Relaxed surfaces of Tl3Nb2Se4 (R3m)

Miller indices refer to the conventional cell with roughly a = 3.5 Å, c = 62.6 Å. A slab's termination, or an adsorbate's site, needn't be the most stable one. Unless it was free, the lattice is the bulk crystal's, which may come from another functional.

A (0001) slab (2 Nb, 4 Se and 3 Tl atoms), relaxed in r2SCAN+rVV10:
9
Lattice="3.479 0 0 -1.7395 3.0129 0 0 0 32.529" pbc="T T F"
Tl 0 0 7.441
Se 0 0 10.374
Nb 0 2.009 12.021
Se 0 0 13.681
Tl 0 2.009 16.27
Se 0 0 18.858
Nb 0 2.009 20.517
Se 0 0 22.164
Tl 0 0 25.097
